Computed properties of FrCsTeCl6 (F-43m)

This crystal was built from Fr2TeCl6 (Fm-3m; itself a constructed crystal) by replacing 50% of the Fr by Cs in an ordered pattern.

HSE06: hybrid DFT (VASP), gave the structure
r2SCAN: meta-GGA DFT (VASP), relaxed for itself
PET-MAD-S 1.6: machine-learned potential, relaxed for itself

Computing times, on virtual CPUs of a shared Intel Xeon server
Method | k-points | One run
HSE06 (VASP) | 3×3×3 | 6.5 min on 6 CPUs
r2SCAN (VASP) | 4×4×4 | 4.6 min on 1 CPU
MS2 (VASP) | 4×4×4 | 3.5 min on 1 CPU
LC-ωPBE (VASP) | 2×2×2 | 3.1 min on 4 CPUs
PET-MAD-S 1.6 | n/a | under 1 s on 1 CPU
One run is the wall time to compute the 9-atom cell from scratch, at fixed geometry with those k-points, plus any analysis of its bands, orbitals and charges, which differs between methods. Semilocal runs correct the energies, forces and stresses of HSE06 (VASP) and LC-ωPBE (VASP) for a coarse k-mesh, and a single run's time leaves them out.

Spin-orbit coupling is left out of the properties listed below, though the crystal holds Te.

The crystal is cubic (F-43m). Its primitive cell in fractional coordinates:
a, b, c = 7.642, 7.642, 7.642 Å; α, β, γ = 60°, 60°, 60°
Cl 0.765 0.235 0.235
Cl 0.235 0.765 0.765
Cl 0.235 0.765 0.235
Cl 0.765 0.235 0.765
Cl 0.235 0.235 0.765
Cl 0.765 0.765 0.235
Te 0 0 0
Cs 0.25 0.25 0.25
Fr 0.75 0.75 0.75

Te has 6 Cl at 2.54 Å.

At 0 K, PBEsol in the program VASP finds no imaginary vibration at the zone centre.

Band gap (eV): HSE06 gives 3.58, r2SCAN gives 2.93
Formation energy (eV/atom): HSE06 gives −1.342, r2SCAN gives −1.511, PET-MAD-S 1.6 gives −1.559
Volume per atom (Å³): HSE06 gives 35.07, r2SCAN gives 33.24, PET-MAD-S 1.6 gives 31.78
Bulk modulus (GPa): PET-MAD-S 1.6 gives 15
Harmonic-mean electron mass (m_e): r2SCAN gives 0.686
Harmonic-mean hole mass (m_e): r2SCAN gives 2.35

In HSE06 the gap is indirect. LC-ωPBE typically makes a semiconductor's gap 4.5 eV too wide. The hybrid LC-ωPBE in the program VASP disagrees on the band gap, giving 8.11 eV. EV93 in the program VASP disagrees on the harmonic-mean hole mass, giving 3.04 m_e.